Relaxed surfaces of Ir2SiGe (P21/m)

Miller indices refer to the conventional cell with roughly a = 5.6 Å, b = 3.4 Å, c = 6.3 Å, beta = 90.3°. A slab's termination, or an adsorbate's site, needn't be the most stable one. Unless it was free, the lattice is the bulk crystal's, which may come from another functional.

A (001) slab with C added as an adsorbate (1 C, 8 Ge, 16 Ir and 8 Si atoms), relaxed in RPBE with the first 22 atoms held:
33
Lattice="5.5931 0 0 0 6.9859 0 0 0 26.0594" pbc="T T F"
Ge 1.699 4.308 5.705
Ge 1.83 0.861 6.4
Ir 0.057 6.005 6.904
Ir 0.081 2.691 6.968
Ir 2.899 5.818 7.301
Ir 2.906 2.862 7.395
Si 4.479 0.849 7.933
Si 4.613 4.365 8.278
Si 1.084 6.065 9.039
Si 1.154 2.663 9.106
Ir 2.836 0.783 9.7
Ir 2.806 4.452 9.922
Ir 0.046 0.871 10.246
Ir 0.021 4.373 10.439
Ge 3.829 2.575 11.232
Ge 3.931 6.159 11.366
Ge 1.661 0.827 12.158
Ge 1.763 4.412 12.292
Ir 5.571 2.613 13.085
Ir 5.546 6.115 13.278
Ir 2.787 2.534 13.602
Ir 2.757 6.204 13.824
Si 4.426 4.321 14.435
Si 4.5 0.923 14.496
Si 0.993 2.619 15.26
Si 1.069 6.112 15.497
Ir 2.688 4.134 16.138
Ir 2.698 1.125 16.203
Ir 5.503 0.986 16.699
Ir 5.473 4.264 16.661
C 5.39 6.114 17.243
Ge 3.178 6.108 17.608
Ge 3.836 2.636 17.833

A (001) slab with C added as an adsorbate (1 C, 8 Ge, 16 Ir and 8 Si atoms), relaxed in RPBE with the first 22 atoms held:
33
Lattice="5.5931 0 0 0 6.9859 0 0 0 26.0594" pbc="T T F"
Ge 1.699 4.308 5.705
Ge 1.83 0.861 6.4
Ir 0.057 6.005 6.904
Ir 0.081 2.691 6.968
Ir 2.899 5.818 7.301
Ir 2.906 2.862 7.395
Si 4.479 0.849 7.933
Si 4.613 4.365 8.278
Si 1.084 6.065 9.039
Si 1.154 2.663 9.106
Ir 2.836 0.783 9.7
Ir 2.806 4.452 9.922
Ir 0.046 0.871 10.246
Ir 0.021 4.373 10.439
Ge 3.829 2.575 11.232
Ge 3.931 6.159 11.366
Ge 1.661 0.827 12.158
Ge 1.763 4.412 12.292
Ir 5.571 2.613 13.085
Ir 5.546 6.115 13.278
Ir 2.787 2.534 13.602
Ir 2.757 6.204 13.824
Si 4.404 4.323 14.394
Si 4.485 0.919 14.469
Si 0.927 2.631 15.3
Si 1.221 6.148 15.581
Ir 2.651 4.146 16.104
Ir 2.659 1.149 16.188
Ir 5.438 4.479 16.612
Ir 5.457 0.809 16.677
C 5.307 2.656 17.203
Ge 3.576 6.128 17.267
Ge 3.305 2.684 18.112

A (001) slab with C added as an adsorbate (1 C, 8 Ge, 16 Ir and 8 Si atoms), relaxed in RPBE with the first 22 atoms held:
33
Lattice="5.5931 0 0 0 6.9859 0 0 0 26.0594" pbc="T T F"
Ge 1.699 4.308 5.705
Ge 1.83 0.861 6.4
Ir 0.057 6.005 6.904
Ir 0.081 2.691 6.968
Ir 2.899 5.818 7.301
Ir 2.906 2.862 7.395
Si 4.479 0.849 7.933
Si 4.613 4.365 8.278
Si 1.084 6.065 9.039
Si 1.154 2.663 9.106
Ir 2.836 0.783 9.7
Ir 2.806 4.452 9.922
Ir 0.046 0.871 10.246
Ir 0.021 4.373 10.439
Ge 3.829 2.575 11.232
Ge 3.931 6.159 11.366
Ge 1.661 0.827 12.158
Ge 1.763 4.412 12.292
Ir 5.571 2.613 13.085
Ir 5.546 6.115 13.278
Ir 2.787 2.534 13.602
Ir 2.757 6.204 13.824
Si 4.433 4.344 14.441
Si 4.512 0.903 14.5
Si 0.996 2.626 15.232
Si 1.011 6.128 15.524
Ir 2.698 4.34 16.194
Ir 2.713 0.949 16.254
Ir 5.564 1.021 16.647
Ir 5.536 4.238 16.601
C 2.774 2.653 17.147
Ge 3.956 6.124 17.434
Ge 4.441 2.639 18.282

A (001) slab (8 Ge, 16 Ir and 8 Si atoms), relaxed in RPBE with the first 22 atoms held:
32
Lattice="5.5931 0 0 0 6.9859 0 0 0 26.0594" pbc="T T F"
Ge 1.699 4.308 5.705
Ge 1.83 0.861 6.4
Ir 0.057 6.005 6.904
Ir 0.081 2.691 6.968
Ir 2.899 5.818 7.301
Ir 2.906 2.862 7.395
Si 4.479 0.849 7.933
Si 4.613 4.365 8.278
Si 1.084 6.065 9.039
Si 1.154 2.663 9.106
Ir 2.836 0.783 9.7
Ir 2.806 4.452 9.922
Ir 0.046 0.871 10.246
Ir 0.021 4.373 10.439
Ge 3.829 2.575 11.232
Ge 3.931 6.159 11.366
Ge 1.661 0.827 12.158
Ge 1.763 4.412 12.292
Ir 5.571 2.613 13.085
Ir 5.546 6.115 13.278
Ir 2.787 2.534 13.602
Ir 2.757 6.204 13.824
Si 4.442 4.322 14.419
Si 4.507 0.921 14.483
Si 0.983 2.62 15.243
Si 1.105 6.131 15.599
Ir 2.689 4.124 16.125
Ir 2.695 1.164 16.218
Ir 5.533 0.987 16.616
Ir 5.511 4.279 16.559
Ge 3.774 6.123 17.12
Ge 3.885 2.674 17.829

A (001) slab with CH3 added as an adsorbate (1 C, 8 Ge, 3 H, 16 Ir and 8 Si atoms), relaxed in RPBE with the first 22 atoms held:
36
Lattice="5.5931 0 0 0 6.9859 0 0 0 26.0594" pbc="T T F"
Ge 1.699 4.308 5.705
Ge 1.83 0.861 6.4
Ir 0.057 6.005 6.904
Ir 0.081 2.691 6.968
Ir 2.899 5.818 7.301
Ir 2.906 2.862 7.395
Si 4.479 0.849 7.933
Si 4.613 4.365 8.278
Si 1.084 6.065 9.039
Si 1.154 2.663 9.106
Ir 2.836 0.783 9.7
Ir 2.806 4.452 9.922
Ir 0.046 0.871 10.246
Ir 0.021 4.373 10.439
Ge 3.829 2.575 11.232
Ge 3.931 6.159 11.366
Ge 1.661 0.827 12.158
Ge 1.763 4.412 12.292
Ir 5.571 2.613 13.085
Ir 5.546 6.115 13.278
Ir 2.787 2.534 13.602
Ir 2.757 6.204 13.824
Si 4.424 4.325 14.404
Si 4.5 0.92 14.476
Si 0.997 2.623 15.232
Si 1.129 6.145 15.632
Ir 2.669 4.16 16.124
Ir 2.676 1.131 16.212
Ir 5.495 4.253 16.545
Ir 5.514 1.04 16.62
Ge 3.809 6.13 17.125
Ge 3.853 2.682 17.76
C 3.717 2.736 19.75
H 2.656 2.765 20.029
H 4.227 3.631 20.126
H 4.187 1.837 20.168
